Relaxed surfaces of CoPd (Cmcm)

Miller indices refer to the conventional cell with roughly a = 2.7 Å, b = 9.9 Å, c = 4.1 Å. A slab's termination, or an adsorbate's site, needn't be the most stable one. Unless it was free, the lattice is the bulk crystal's, which may come from another functional.

A (111) slab (10 Co and 10 Pd atoms, net moment 23.8 μB), relaxed in r2SCAN:
20
Lattice="4.8367 0 0 0.7273 5.016 0 0 0 23.7395" pbc="T T F"
Co 3.627 1.454 7.374
Pd 1.329 2.497 7.353
Pd 3.793 4.019 7.649
Co 1.333 5.003 7.971
Co 2.258 0.968 9.346
Pd 4.737 2.042 9.564
Pd 2.325 3.491 9.861
Co 4.727 4.551 10.071
Co 0.835 0.48 11.477
Pd 3.265 1.506 11.715
Pd 0.844 3.02 12.025
Co 3.274 4.045 12.262
Co 4.946 4.991 13.668
Pd 1.785 1.035 13.878
Pd 4.209 2.484 14.175
Co 1.851 3.557 14.394
Co 3.504 4.539 15.768
Pd 0.317 0.507 16.09
Pd 2.781 2.029 16.386
Co 0.482 3.072 16.365

A (130) slab (10 Co and 10 Pd atoms, net moment 23.7 μB), relaxed in r2SCAN:
20
Lattice="4.0446 0 0 0 6.3056 0 0 0 23.2945" pbc="T T F"
Co 3.033 5.699 7.345
Pd 3.033 2.133 7.497
Pd 1.011 4.181 7.463
Co 1.011 0.454 7.976
Co 3.033 4.059 9.21
Pd 1.011 2.471 9.526
Pd 3.033 0.512 9.637
Co 1.011 5.114 9.941
Co 3.033 2.438 11.323
Pd 1.011 0.808 11.64
Pd 3.033 5.109 11.655
Co 1.011 3.479 11.972
Co 3.033 0.803 13.353
Pd 1.011 5.405 13.657
Pd 3.033 3.446 13.768
Co 1.011 1.858 14.084
Co 3.033 5.463 15.319
Pd 3.033 1.736 15.831
Pd 1.011 3.784 15.797
Co 1.011 0.218 15.949

A (041) slab (10 Co and 10 Pd atoms, net moment 23.7 μB), relaxed in r2SCAN:
20
Lattice="2.6524 0 0 -1.3262 9.4534 0 0 0 22.9145" pbc="T T F"
Pd 0.079 0.782 7.194
Co 1.498 3.062 7.308
Co 1.282 5.422 7.262
Pd 0.007 7.717 7.393
Pd 0.046 4.252 9.257
Co 1.349 6.534 9.344
Co 1.325 8.914 9.33
Pd 1.331 1.718 9.531
Pd 0.001 7.715 11.308
Co -0.009 2.927 11.444
Co 0.009 0.533 11.47
Pd 1.325 5.199 11.607
Pd 1.322 1.743 13.384
Co 0.001 4 13.585
Co -0.023 6.38 13.57
Pd 1.28 8.663 13.658
Pd 1.319 5.197 15.522
Co 1.155 0.399 15.606
Pd -0.079 2.679 15.721
Co 0.044 7.493 15.652

A (010) slab (6 Co and 6 Pd atoms, net moment 14.5 μB), relaxed in r2SCAN:
12
Lattice="2.6524 0 0 0 4.0446 0 0 0 27.4259" pbc="T T F"
Pd 0 3.033 7.218
Co 1.326 1.011 8.146
Co 1.326 3.033 9.455
Pd 0 1.011 10.515
Pd 1.326 3.033 12.052
Co 0 1.011 13.085
Co 0 3.033 14.341
Pd 1.326 1.011 15.374
Pd 0 3.033 16.911
Co 1.326 1.011 17.971
Co 1.326 3.033 19.28
Pd 0 1.011 20.208

A (241) slab (20 Co and 20 Pd atoms, net moment 47.8 μB), relaxed in r2SCAN:
40
Lattice="6.4845 0 0 -1.9814 7.2245 0 0 0 24.5027" pbc="T T F"
Pd 4.604 2.265 7.169
Pd 2.965 6.634 7.291
Co 2.666 4.124 7.456
Co 4.886 4.974 7.459
Pd 0.238 6.544 8.127
Co 0.142 1.059 8.335
Pd 0.349 3.606 8.284
Co 2.351 1.984 8.449
Pd 4.299 0.719 9.526
Pd 4.179 3.548 9.458
Co 2.091 5.363 9.466
Co 4.319 6.244 9.516
Pd 1.653 0.561 10.49
Co -0.345 2.301 10.522
Co 1.808 3.256 10.575
Pd -0.18 4.971 10.589
Pd 3.602 4.897 11.645
Co 5.775 0.297 11.732
Co 1.598 6.631 11.723
Pd 3.769 2.027 11.781
Pd 1.088 1.909 12.722
Co -0.918 3.639 12.771
Co 1.278 4.529 12.78
Pd -0.726 6.264 12.857
Co 3.049 0.68 13.927
Pd 3.055 6.19 13.913
Co 5.202 1.634 13.981
Pd 3.204 3.375 14.013
Pd 0.678 0.388 15.045
Pd 0.559 3.217 14.977
Co 5.041 4.916 14.986
Co 0.785 5.798 15.036
Co 2.506 1.951 16.054
Pd 4.508 0.33 16.219
Co 4.715 2.877 16.167
Pd 2.637 4.616 16.376
Co 4.474 6.187 17.044
Co 0.21 7.037 17.047
Pd -0.089 4.526 17.212
Pd 0.253 1.67 17.334

A (021) slab (8 Co and 8 Pd atoms, net moment 19 μB), relaxed in r2SCAN:
16
Lattice="2.6524 0 0 -1.3262 6.3474 0 0 0 25.9812" pbc="T T F"
Co 1.29 6.156 7.233
Pd 1.303 1.915 8.006
Pd -0.036 4.394 8.545
Co 2.562 0.18 9.506
Co 0.046 2.433 10.238
Pd 1.344 4.523 11.128
Pd 1.287 0.638 11.732
Co -0.089 2.748 12.601
Co 0.089 4.984 13.38
Pd 0.039 0.746 14.249
Pd 1.308 3.209 14.853
Co -0.046 5.298 15.743
Co 1.416 1.205 16.476
Pd 0.036 3.338 17.436
Pd 1.349 5.817 17.975
Co 1.363 1.575 18.748

A (101) slab (20 Co and 20 Pd atoms, net moment 47.4 μB), relaxed in r2SCAN:
40
Lattice="4.8367 0 0 0 9.7838 0 0 0 24.261" pbc="T T F"
Pd 3.94 6.565 7.151
Pd 1.522 8.11 7.151
Co 1.412 5.554 7.431
Co 3.83 9.121 7.431
Co 0.888 0.633 8.219
Pd 3.34 1.693 8.151
Pd 0.921 3.199 8.151
Co 3.306 4.259 8.219
Pd 2.532 6.625 9.421
Pd 0.114 8.051 9.421
Co 0.04 5.505 9.468
Co 2.459 9.171 9.468
Co 4.289 0.607 10.339
Co 1.871 4.285 10.339
Pd 1.855 1.703 10.413
Pd 4.273 3.188 10.413
Co 3.452 5.515 11.646
Pd 1.075 6.571 11.642
Pd 3.493 8.105 11.642
Co 1.033 9.161 11.646
Co 2.822 0.623 12.615
Pd 0.362 1.679 12.619
Pd 2.781 3.213 12.619
Co 0.403 4.269 12.615
Pd 4.419 6.595 13.848
Pd 2 8.08 13.848
Co 1.984 5.499 13.922
Co 4.403 9.177 13.922
Co 1.397 0.613 14.793
Pd 3.742 1.733 14.84
Pd 1.323 3.159 14.84
Co 3.815 4.279 14.793
Co 0.549 5.525 16.042
Co 2.967 9.151 16.042
Pd 2.934 6.585 16.11
Pd 0.516 8.091 16.11
Co 0.025 0.662 16.83
Co 2.444 4.23 16.83
Pd 2.333 1.673 17.11
Pd 4.752 3.219 17.11

A (001) slab (6 Co and 6 Pd atoms, net moment 14.1 μB), relaxed in r2SCAN:
12
Lattice="2.6524 0 0 -1.3262 4.8919 0 0 0 24.3915" pbc="T T F"
Pd 1.326 1.649 7.195
Co 1.288 4.277 7.151
Pd -0.011 3.213 9.15
Co -0.015 0.614 9.16
Pd 1.318 1.691 11.186
Co 1.355 4.278 11.184
Co -0.029 0.613 13.207
Pd 0.008 3.201 13.206
Pd 1.337 1.679 15.242
Co 1.341 4.278 15.231
Co 0.038 0.615 17.24
Pd 0 3.243 17.196

A (113) slab (18 Co and 18 Pd atoms, net moment 42.6 μB), relaxed in r2SCAN:
36
Lattice="5.0685 0 0 -2.082 8.6799 0 0 0 24.2681" pbc="T T F"
Co -0.813 8.119 7.313
Pd 1.207 3.753 7.376
Pd 1.765 8.463 7.534
Co 3.7 4.609 7.695
Co 0.578 1.546 8.282
Pd 0.581 6.134 8.407
Pd 3.118 2.146 8.589
Co 3.086 6.707 8.764
Co -0.135 3.848 9.554
Pd -0.1 8.398 9.69
Pd 2.372 4.397 9.867
Co 4.459 0.359 9.972
Co -0.776 6.078 10.701
Pd 1.275 1.99 10.855
Pd 1.711 6.683 11.043
Co 3.783 2.554 11.14
Co -1.488 8.339 11.912
Pd 0.582 4.259 12.042
Pd 3.098 0.271 12.226
Co 3.086 4.871 12.356
Co -0.103 1.976 13.128
Pd -0.113 6.527 13.225
Pd 2.405 2.54 13.413
Co 2.375 7.132 13.567
Co -0.779 4.171 14.296
Pd 1.309 0.133 14.401
Pd 1.698 4.812 14.578
Co 3.815 0.682 14.714
Co -1.488 6.503 15.504
Pd 0.562 2.384 15.679
Pd 1.017 7.076 15.861
Co 3.103 2.984 15.986
Co 2.967 8.601 16.574
Pd -0.166 4.747 16.734
Pd 2.474 0.777 16.892
Co 2.411 5.091 16.955

A (152) slab (18 Co and 18 Pd atoms, net moment 42.7 μB), relaxed in r2SCAN:
36
Lattice="6.4845 0 0 1.4378 6.514 0 0 0 24.6734" pbc="T T F"
Pd 3.301 4.837 7.269
Co 1.247 3.304 7.392
Co 5.664 2.129 7.613
Pd 3.937 0.098 7.694
Pd 1.283 0.745 8.28
Co 7.489 5.389 8.396
Co 5.4 4.243 8.608
Pd 3.404 2.53 8.727
Co 5.423 1.035 9.636
Pd 0.783 2.908 9.779
Pd 2.965 4.862 10
Co 3.17 0.402 10.135
Co 4.899 3.33 10.812
Pd 6.641 5.255 10.888
Pd 0.866 0.579 11.287
Co 2.7 2.61 11.368
Pd 4.705 1.026 12.149
Co 4.353 5.587 12.129
Pd 6.825 2.883 12.524
Co 2.13 4.836 12.545
Co 2.346 1.299 13.305
Pd 4.18 3.33 13.386
Pd 6.327 5.168 13.786
Co 0.147 0.579 13.862
Co 1.876 3.507 14.538
Pd 3.519 5.561 14.673
Pd 4.262 1.001 14.895
Co 6.107 2.874 15.037
Pd 1.641 1.379 15.947
Co 7.567 6.18 16.066
Co 5.479 5.034 16.277
Pd 3.762 3.164 16.393
Pd 1.109 3.811 16.979
Co 5.866 1.78 17.06
Co 3.798 0.605 17.281
Pd 3.183 5.586 17.404

A (132) slab (16 Co and 16 Pd atoms, net moment 38.1 μB), relaxed in r2SCAN:
32
Lattice="6.3056 0 0 2.9584 5.7703 0 0 0 24.9256" pbc="T T F"
Co 5.792 0.483 7.255
Pd 2.157 0.691 7.448
Pd 2.556 3.539 7.42
Co 4.986 3.979 7.825
Co 4.121 1.892 8.568
Pd 6.762 2.24 8.812
Pd 7.109 5.042 8.767
Co 3.409 5.383 9.177
Co 2.423 3.387 10.015
Pd 2.5 0.722 10.287
Pd 5.114 3.65 10.352
Co 5.127 1.034 10.564
Co 7.151 4.814 11.44
Pd 7.129 2.197 11.726
Pd 3.432 5.123 11.782
Co 3.455 2.489 11.986
Co 2.462 0.547 12.94
Pd 5.443 3.683 13.143
Pd 5.093 0.838 13.2
Co 8.029 3.992 13.486
Co 7.095 2.002 14.361
Pd 3.417 2.313 14.639
Pd 3.762 5.156 14.574
Co 6.452 5.418 14.911
Co 5.466 3.422 15.748
Pd 5.461 0.796 16.113
Pd 8.072 3.764 16.159
Co 1.796 1.143 16.357
Co 3.889 4.827 17.1
Pd 3.76 2.344 17.478
Pd 6.319 5.267 17.506
Co 6.431 2.553 17.671

A (031) slab (18 Co and 18 Pd atoms, net moment 42.9 μB), relaxed in r2SCAN:
36
Lattice="2.6524 0 0 0 15.5869 0 0 0 25.4017" pbc="T T F"
Co 0 15.239 7.266
Pd 1.326 1.854 7.614
Pd 0 4.366 7.752
Co 1.326 6.603 8.17
Co 1.326 8.957 8.41
Pd 0 11.202 8.812
Pd 1.326 13.722 8.851
Co 0 0.401 9.398
Co 0 2.78 9.693
Pd 1.326 4.982 10.195
Pd 0 7.516 10.238
Co 1.326 9.782 10.606
Co 1.326 12.122 10.894
Pd 0 14.345 11.364
Pd 1.326 1.316 11.476
Co 0 3.556 11.954
Co 0 5.924 12.265
Pd 1.326 8.147 12.683
Pd 0 10.667 12.719
Co 1.326 12.889 13.137
Co 1.326 15.257 13.448
Pd 0 1.91 13.926
Pd 1.326 4.468 14.038
Co 0 6.691 14.508
Co 0 9.031 14.796
Pd 1.326 11.298 15.164
Pd 0 13.832 15.207
Co 1.326 0.447 15.709
Co 1.326 2.826 16.003
Pd 0 5.091 16.551
Pd 1.326 7.612 16.59
Co 0 9.856 16.992
Co 0 12.211 17.232
Pd 1.326 14.448 17.65
Pd 0 1.373 17.788
Co 1.326 3.575 18.135
